Relaxed structures from a DFT study of the etch step (*O)SiF3 + HF(g) + iPrOH(g) → *OH + CH3(CH(CH3)(OH))(g) + SiF4(g) (HF breaking the last Si-O back bond, with iPrOH as the proton's relay; once the site has reacted with 1 HF) on α-quartz SiO2(0001) with 9.7 geminal silanols per nm²

They can include metastable forms and reference structures, such as a clean host or a free molecule. Learned potentials proposed many of the starting structures, and made any amorphous part.

A slab (C3F4H36O83Si35), relaxed in r2SCAN+rVV10 with the first 56 atoms held:
161
Lattice="12.8783 0 0 -6.4392 11.153 0 0 0 27.5" pbc="T T F"
O 4.898 0.035 6
H 0.004 0.703 6.009
O 0.299 1.628 6
H 8.283 2.296 6.009
O 8.578 3.221 6
H 3.683 3.89 6.009
O 3.978 4.815 6
H -0.916 5.483 6.009
O -0.621 6.408 6
H 7.363 7.076 6.009
O 7.658 8.001 6
H 2.764 8.669 6.009
O 3.058 9.595 6
H -1.836 10.263 6.009
H 6.634 0.006 6.192
H 2.035 1.599 6.192
H 10.314 3.192 6.192
H 5.714 4.786 6.192
H 1.115 6.379 6.192
H -3.484 7.972 6.192
H 4.794 9.565 6.192
O 7.541 0.274 6.441
O 2.942 1.867 6.441
O -1.658 3.46 6.441
O 6.621 5.053 6.441
O 2.022 6.647 6.441
O -2.578 8.24 6.441
O 5.701 9.833 6.441
Si 4.106 0.968 7.098
Si -0.493 2.562 7.098
Si 7.786 4.155 7.098
Si 3.187 5.748 7.098
Si -1.413 7.341 7.098
Si 6.866 8.935 7.098
Si 2.267 10.528 7.098
O 9.677 0.513 7.697
O 5.077 2.107 7.697
O 0.478 3.7 7.697
O 8.757 5.293 7.697
O 4.157 6.887 7.697
O -0.442 8.48 7.697
O -5.042 10.073 7.697
O -0.869 1.538 8.291
O 7.41 3.131 8.291
O 2.81 4.724 8.291
O -1.789 6.317 8.291
O 6.49 7.911 8.291
O 1.891 9.504 8.291
O -2.709 11.097 8.291
Si 10.744 0.739 8.89
Si 6.144 2.333 8.89
Si 1.545 3.926 8.89
Si -3.054 5.519 8.89
Si 5.225 7.113 8.89
Si 0.625 8.706 8.89
Si -3.974 10.299 8.89
O 6.625 0.914 9.48
O 2.046 2.526 9.523
O 10.316 4.102 9.472
O 5.696 5.694 9.487
O 1.096 7.299 9.517
O -3.485 8.886 9.483
O 4.796 10.475 9.482
O 10.038 1.567 10.076
O 5.47 3.163 10.099
O 0.85 4.768 10.082
O 9.148 6.376 10.097
O 4.497 7.932 10.068
O -0.074 9.55 10.085
O -4.649 11.144 10.091
Si 1.745 1.475 10.719
Si 9.989 3.063 10.663
Si 5.41 4.659 10.694
Si 0.821 6.249 10.716
Si -3.747 7.875 10.715
Si 4.44 9.426 10.66
Si -0.117 11.042 10.691
O 2.961 9.68 11.248
O 0.268 1.711 11.333
O 8.512 3.305 11.26
O 4.872 0.146 11.356
O 3.95 4.84 11.354
O -0.623 6.459 11.409
O 7.709 8.172 11.423
O 7.427 0.114 11.85
O -1.797 3.266 11.832
O 6.537 4.918 11.827
O -2.593 8.108 11.823
O 2.838 1.67 11.905
O 1.957 6.449 11.852
O 5.506 9.577 11.851
Si 7.861 4.22 12.42
Si 2.325 10.582 12.43
Si 4.18 1.028 12.519
Si -0.466 2.614 12.455
Si 3.242 5.728 12.504
Si -1.325 7.403 12.52
Si 6.866 9.02 12.511
O 9.829 0.539 12.909
O 8.946 5.297 12.928
O 0.532 3.773 12.954
O 4.304 6.805 13.048
O -5.139 10.283 13.033
O 5.194 2.161 13.07
O -0.249 8.474 13.061
H -5.656 10.853 13.62
O -0.846 1.713 13.748
O 7.468 3.333 13.706
O 1.98 9.679 13.722
O 3.864 0.072 13.792
O 2.79 4.828 13.773
O -1.829 6.573 13.814
O 6.49 8.081 13.779
Si 10.758 0.817 14.215
Si 6.256 2.427 14.273
Si 1.463 4.047 14.254
Si -3.045 5.601 14.254
Si 5.242 7.203 14.302
Si 0.743 8.807 14.3
O 5.02 10.674 14.847
O 6.997 1.114 14.856
O -2.288 4.33 14.903
H 6.584 0.235 14.984
O 1.997 2.694 14.962
O 5.888 5.888 15.031
O 1.485 7.553 15.004
H 10.187 3.46 15.102
F -3.236 9.075 15.115
H 4.591 9.838 15.108
Si -3.174 10.65 15.132
H 6.848 5.952 15.19
H 1.051 6.693 15.194
H 8.916 1.502 15.266
O 9.866 1.715 15.255
H 1.357 2.078 15.33
H -0.356 4.847 15.258
O 0.604 5.012 15.262
O 8.831 6.304 15.339
H 3.371 7.874 15.315
O 4.325 8.077 15.33
O -0.156 9.703 15.313
H 5.456 4.155 15.437
H -3.99 7.264 15.406
F 1.814 -0.001 15.499
O 5.549 3.186 15.525
H 0.089 9.891 16.251
F -2.307 11.087 16.366
H 5.963 2.305 17.058
F 0.401 10.671 17.632
H 6.47 0.452 17.714
O 6.007 1.783 17.882
H 3.944 1.891 17.886
H 4.886 4.151 18.353
C 4.765 2.008 18.601
C 4.765 3.418 19.153
H -1.765 11.102 19.234
C 4.668 0.947 19.672
H 3.821 3.626 19.659
H 5.581 3.545 19.867
H 3.744 1.072 20.238
H 5.509 1.028 20.363

A slab (C3F4H36O83Si35), relaxed in r2SCAN+rVV10 with the first 56 atoms held:
161
Lattice="12.8783 0 0 -6.4392 11.153 0 0 0 27.5" pbc="T T F"
O 4.898 0.035 6
H 0.004 0.703 6.009
O 0.299 1.628 6
H 8.283 2.296 6.009
O 8.578 3.221 6
H 3.683 3.89 6.009
O 3.978 4.815 6
H -0.916 5.483 6.009
O -0.621 6.408 6
H 7.363 7.076 6.009
O 7.658 8.001 6
H 2.764 8.669 6.009
O 3.058 9.595 6
H -1.836 10.263 6.009
H 6.634 0.006 6.192
H 2.035 1.599 6.192
H 10.314 3.192 6.192
H 5.714 4.786 6.192
H 1.115 6.379 6.192
H -3.484 7.972 6.192
H 4.794 9.565 6.192
O 7.541 0.274 6.441
O 2.942 1.867 6.441
O -1.658 3.46 6.441
O 6.621 5.053 6.441
O 2.022 6.647 6.441
O -2.578 8.24 6.441
O 5.701 9.833 6.441
Si 4.106 0.968 7.098
Si -0.493 2.562 7.098
Si 7.786 4.155 7.098
Si 3.187 5.748 7.098
Si -1.413 7.341 7.098
Si 6.866 8.935 7.098
Si 2.267 10.528 7.098
O 9.677 0.513 7.697
O 5.077 2.107 7.697
O 0.478 3.7 7.697
O 8.757 5.293 7.697
O 4.157 6.887 7.697
O -0.442 8.48 7.697
O -5.042 10.073 7.697
O -0.869 1.538 8.291
O 7.41 3.131 8.291
O 2.81 4.724 8.291
O -1.789 6.317 8.291
O 6.49 7.911 8.291
O 1.891 9.504 8.291
O -2.709 11.097 8.291
Si 10.744 0.739 8.89
Si 6.144 2.333 8.89
Si 1.545 3.926 8.89
Si -3.054 5.519 8.89
Si 5.225 7.113 8.89
Si 0.625 8.706 8.89
Si -3.974 10.299 8.89
O 6.626 0.913 9.479
O 2.056 2.529 9.522
O 10.311 4.101 9.476
O 5.693 5.693 9.487
O 1.092 7.299 9.524
O -3.484 8.886 9.48
O 4.801 10.474 9.472
O 10.025 1.563 10.071
O 5.477 3.162 10.103
O 0.85 4.771 10.082
O 9.147 6.379 10.097
O 4.495 7.933 10.067
O -0.071 9.549 10.086
O -4.643 11.144 10.092
Si 4.439 9.429 10.65
Si 1.753 1.476 10.713
Si 9.966 3.058 10.661
Si 5.418 4.66 10.698
Si 0.83 6.249 10.727
Si -3.735 7.877 10.718
Si -0.122 11.042 10.689
O 2.959 9.696 11.231
O 4.859 0.137 11.337
O 0.264 1.702 11.303
O 8.497 3.309 11.263
O 3.956 4.826 11.36
O 7.733 8.199 11.441
O -0.595 6.462 11.453
O -1.818 3.238 11.833
O 6.543 4.932 11.826
O -2.567 8.106 11.807
O 5.505 9.588 11.838
O 7.415 0.11 11.856
O 2.834 1.664 11.915
O 1.979 6.445 11.852
Si -0.481 2.592 12.427
Si 7.852 4.219 12.438
Si 2.323 10.586 12.42
Si 4.167 0.983 12.526
Si 3.255 5.717 12.512
Si 6.857 9.028 12.514
Si -1.334 7.392 12.555
O 9.823 0.543 12.911
O 0.525 3.748 12.917
O 8.952 5.276 12.956
O -5.209 10.356 13.027
O 5.194 2.064 13.133
O 4.318 6.781 13.067
O -0.297 8.49 13.139
H -5.834 10.995 13.401
O -0.804 1.643 13.712
O 7.436 3.311 13.694
O 1.998 9.663 13.703
O 2.781 4.8 13.768
O -1.85 6.566 13.838
O 6.478 8.101 13.771
O -2.645 11.14 13.753
Si 10.766 0.791 14.211
Si 1.435 4.045 14.216
Si 6.249 2.419 14.326
Si -3.014 5.526 14.286
Si 5.279 7.169 14.317
Si 0.786 8.788 14.308
F -3.665 8.819 14.524
O -2.099 4.265 14.776
O 5.013 10.64 14.838
H 1.257 1.913 14.863
O 1.509 7.494 14.948
Si -3.432 10.329 14.859
O 7.063 1.172 14.959
O 1.876 2.649 14.95
O 6.06 5.934 15
H 10.362 3.446 15.11
H 1.059 6.641 15.134
H 4.6 9.794 15.095
H 6.719 0.291 15.21
H -0.373 4.815 15.223
O 0.59 5.003 15.231
H 5.689 5.061 15.249
H 8.957 1.56 15.266
O 9.923 1.708 15.266
H 7.984 6.124 15.345
H 3.408 7.825 15.336
O 5.489 3.325 15.434
O 4.358 8.042 15.351
O 0.116 9.753 15.443
O 8.939 6.037 15.496
F -4.696 11.057 15.466
H -0.724 9.547 15.867
F -2.473 10.254 16.129
H 5.256 2.915 16.302
H 2.166 2.574 16.707
H 0.021 1.496 16.83
F 4.781 2.155 17.626
H 3.782 2.302 17.687
O 2.406 2.534 17.654
C 0.15 1.68 17.898
H 1.969 0.541 18.019
H -0.21 2.684 18.131
C 1.595 1.526 18.321
H -0.475 0.956 18.423
C 1.807 1.723 19.804
H 2.867 1.665 20.054
H 1.428 2.698 20.114
H 1.28 0.949 20.363

A slab (C3F4H36O83Si35), relaxed in r2SCAN+rVV10 with the first 56 atoms held:
161
Lattice="12.8783 0 0 -6.4392 11.153 0 0 0 27.5" pbc="T T F"
O 4.898 0.035 6
H 0.004 0.703 6.009
O 0.299 1.628 6
H 8.283 2.296 6.009
O 8.578 3.221 6
H 3.683 3.89 6.009
O 3.978 4.815 6
H -0.916 5.483 6.009
O -0.621 6.408 6
H 7.363 7.076 6.009
O 7.658 8.001 6
H 2.764 8.669 6.009
O 3.058 9.595 6
H -1.836 10.263 6.009
H 6.634 0.006 6.192
H 2.035 1.599 6.192
H 10.314 3.192 6.192
H 5.714 4.786 6.192
H 1.115 6.379 6.192
H -3.484 7.972 6.192
H 4.794 9.565 6.192
O 7.541 0.274 6.441
O 2.942 1.867 6.441
O -1.658 3.46 6.441
O 6.621 5.053 6.441
O 2.022 6.647 6.441
O -2.578 8.24 6.441
O 5.701 9.833 6.441
Si 4.106 0.968 7.098
Si -0.493 2.562 7.098
Si 7.786 4.155 7.098
Si 3.187 5.748 7.098
Si -1.413 7.341 7.098
Si 6.866 8.935 7.098
Si 2.267 10.528 7.098
O 9.677 0.513 7.697
O 5.077 2.107 7.697
O 0.478 3.7 7.697
O 8.757 5.293 7.697
O 4.157 6.887 7.697
O -0.442 8.48 7.697
O -5.042 10.073 7.697
O -0.869 1.538 8.291
O 7.41 3.131 8.291
O 2.81 4.724 8.291
O -1.789 6.317 8.291
O 6.49 7.911 8.291
O 1.891 9.504 8.291
O -2.709 11.097 8.291
Si 10.744 0.739 8.89
Si 6.144 2.333 8.89
Si 1.545 3.926 8.89
Si -3.054 5.519 8.89
Si 5.225 7.113 8.89
Si 0.625 8.706 8.89
Si -3.974 10.299 8.89
O 6.623 0.912 9.478
O 2.058 2.532 9.527
O 10.329 4.104 9.468
O 5.682 5.69 9.487
O 1.098 7.304 9.533
O -3.491 8.883 9.479
O 4.796 10.47 9.464
O 10.027 1.564 10.07
O 5.481 3.161 10.107
O 0.85 4.773 10.081
O 9.144 6.377 10.097
O 4.496 7.931 10.069
O -0.074 9.548 10.084
O -4.639 11.145 10.093
Si 4.433 9.43 10.645
Si 1.759 1.476 10.717
Si 9.978 3.063 10.651
Si 5.415 4.658 10.701
Si 0.836 6.25 10.734
Si -3.737 7.877 10.72
Si -0.123 11.04 10.688
O 8.505 3.336 11.232
O 2.955 9.693 11.23
O 4.859 0.132 11.34
O 0.266 1.697 11.303
O 3.957 4.806 11.377
O -0.584 6.469 11.466
O 7.736 8.203 11.453
O -1.814 3.236 11.831
O 6.543 4.942 11.823
O -2.56 8.107 11.797
O 5.505 9.602 11.826
O 7.414 0.111 11.854
O 2.838 1.658 11.921
O 1.984 6.428 11.863
Si -0.482 2.581 12.428
Si 7.865 4.237 12.414
Si 2.318 10.583 12.422
Si 4.161 0.959 12.538
Si 3.254 5.694 12.53
Si 6.85 9.041 12.511
Si -1.33 7.404 12.56
O 9.818 0.542 12.907
O 0.526 3.732 12.925
O 8.954 5.298 12.943
O -5.22 10.377 13.019
O 4.319 6.752 13.09
O 5.184 2.033 13.17
O -0.31 8.511 13.153
H -5.841 11.036 13.363
O -0.808 1.631 13.71
O 7.467 3.304 13.655
O 1.996 9.657 13.702
O -2.667 11.107 13.75
O 2.775 4.775 13.789
O -1.848 6.575 13.84
O 6.45 8.13 13.772
Si 10.754 0.791 14.212
Si 1.418 4.034 14.232
Si 6.293 2.416 14.303
Si -3.015 5.534 14.279
Si 5.274 7.18 14.33
Si 0.772 8.809 14.326
F -3.757 8.756 14.377
O -2.102 4.266 14.757
Si -3.494 10.244 14.793
O 4.987 10.637 14.845
O 7.122 1.176 14.92
H 1.19 1.948 15.033
O 1.857 2.646 14.99
O 6.084 5.974 15.033
O 1.489 7.499 14.953
H 10.358 3.444 15.087
H 1.026 6.653 15.131
H 4.567 9.797 15.108
H -0.409 4.815 15.192
O 0.557 4.997 15.229
H 5.759 5.065 15.213
H 6.76 0.348 15.297
H 8.951 1.573 15.263
O 9.918 1.726 15.255
H 7.987 6.142 15.344
H 3.384 7.821 15.326
O 5.589 3.386 15.402
O 4.334 8.033 15.363
O 8.939 6.026 15.496
O 0.133 9.78 15.463
F -4.711 11 15.459
H -0.696 9.614 15.925
H 4.903 3.022 16.011
F -2.541 10.045 16.051
H 2.961 2.382 16.344
O 3.724 2.342 16.96
H 4.784 1.117 17.25
H 2.233 4.644 17.224
H 3.98 4.981 17.258
F 5.56 0.601 17.421
C 3.147 4.549 17.816
C 3.413 3.098 18.168
H 1.353 2.481 18.281
H 3.014 5.135 18.726
H 4.327 3.018 18.761
C 2.26 2.434 18.889
H 2.485 1.389 19.102
H 2.059 2.946 19.831

A slab (H28O82Si34), relaxed in r2SCAN+rVV10 with the first 56 atoms held:
144
Lattice="12.8783 0 0 -6.4392 11.153 0 0 0 27.5" pbc="T T F"
O 4.898 0.035 6
H 0.004 0.703 6.009
O 0.299 1.628 6
H 8.283 2.296 6.009
O 8.578 3.221 6
H 3.683 3.89 6.009
O 3.978 4.815 6
H -0.916 5.483 6.009
O -0.621 6.408 6
H 7.363 7.076 6.009
O 7.658 8.001 6
H 2.764 8.669 6.009
O 3.058 9.595 6
H -1.836 10.263 6.009
H 6.634 0.006 6.192
H 2.035 1.599 6.192
H 10.314 3.192 6.192
H 5.714 4.786 6.192
H 1.115 6.379 6.192
H -3.484 7.972 6.192
H 4.794 9.565 6.192
O 7.541 0.274 6.441
O 2.942 1.867 6.441
O -1.658 3.46 6.441
O 6.621 5.053 6.441
O 2.022 6.647 6.441
O -2.578 8.24 6.441
O 5.701 9.833 6.441
Si 4.106 0.968 7.098
Si -0.493 2.562 7.098
Si 7.786 4.155 7.098
Si 3.187 5.748 7.098
Si -1.413 7.341 7.098
Si 6.866 8.935 7.098
Si 2.267 10.528 7.098
O 9.677 0.513 7.697
O 5.077 2.107 7.697
O 0.478 3.7 7.697
O 8.757 5.293 7.697
O 4.157 6.887 7.697
O -0.442 8.48 7.697
O -5.042 10.073 7.697
O -0.869 1.538 8.291
O 7.41 3.131 8.291
O 2.81 4.724 8.291
O -1.789 6.317 8.291
O 6.49 7.911 8.291
O 1.891 9.504 8.291
O -2.709 11.097 8.291
Si 10.744 0.739 8.89
Si 6.144 2.333 8.89
Si 1.545 3.926 8.89
Si -3.054 5.519 8.89
Si 5.225 7.113 8.89
Si 0.625 8.706 8.89
Si -3.974 10.299 8.89
O 6.657 0.914 9.453
O 2.054 2.53 9.532
O 10.294 4.107 9.499
O 5.693 5.691 9.484
O 1.083 7.287 9.501
O -3.497 8.879 9.47
O 4.784 10.472 9.48
O 10.051 1.574 10.085
O 5.476 3.158 10.106
O 0.846 4.758 10.082
O 9.131 6.378 10.091
O 4.516 7.939 10.08
O -0.055 9.544 10.086
O -4.647 11.139 10.095
Si 1.761 1.471 10.725
Si 10.002 3.063 10.699
Si 5.421 4.658 10.695
Si 0.806 6.243 10.702
Si -3.758 7.875 10.706
Si 4.456 9.435 10.675
Si -0.101 11.046 10.661
O 4.863 0.136 11.252
O 0.286 1.701 11.343
O 2.986 9.68 11.296
O 8.543 3.281 11.354
O 3.962 4.847 11.363
O -0.644 6.423 11.391
O 7.721 8.198 11.447
O 7.426 0.122 11.836
O -1.747 3.277 11.835
O 6.555 4.916 11.817
O 1.947 6.46 11.828
O -2.592 8.111 11.795
O 5.547 9.631 11.841
O 2.852 1.622 11.92
Si 2.319 10.604 12.445
Si 4.172 0.889 12.505
Si -0.434 2.604 12.472
Si 7.85 4.219 12.478
Si 3.248 5.774 12.478
Si -1.336 7.387 12.49
Si 6.869 9.031 12.537
O 9.812 0.567 12.935
O 0.61 3.719 12.989
O 8.93 5.297 12.99
O 4.297 6.87 13.002
O -0.236 8.464 12.97
O 5.221 1.947 13.123
O -5.124 10.278 13.125
H -3.457 10.535 13.599
H -5.65 10.831 13.722
O -2.597 10.991 13.705
O -0.835 1.704 13.757
O 7.375 3.364 13.761
O 2.801 4.916 13.781
O -1.838 6.612 13.811
O 6.456 8.115 13.793
O 1.929 9.736 13.752
Si 10.751 0.841 14.235
Si 6.182 2.437 14.328
Si 1.497 4.11 14.282
Si -3.028 5.617 14.297
Si 5.216 7.216 14.297
Si 0.636 8.903 14.259
H -1.193 10.082 14.746
O -2.153 4.359 14.851
O 5.001 10.691 14.872
O 5.957 5.963 14.994
O 7.003 1.275 15.1
O 2.167 2.836 15.059
H 10.314 3.519 15.138
O 1.312 7.706 15.11
H 4.574 9.847 15.114
H -0.386 4.839 15.206
H 5.556 5.097 15.199
O -0.33 9.88 15.154
H 6.644 0.377 15.261
H 8.929 1.603 15.299
O 9.891 1.762 15.275
H 4.3 3.161 15.303
O 5.25 3.349 15.322
O 0.575 5.028 15.263
H 7.97 6.258 15.326
H 0.893 6.837 15.263
H 3.33 7.918 15.302
O 4.286 8.096 15.315
O 8.932 6.282 15.44
H 1.626 2.341 15.678
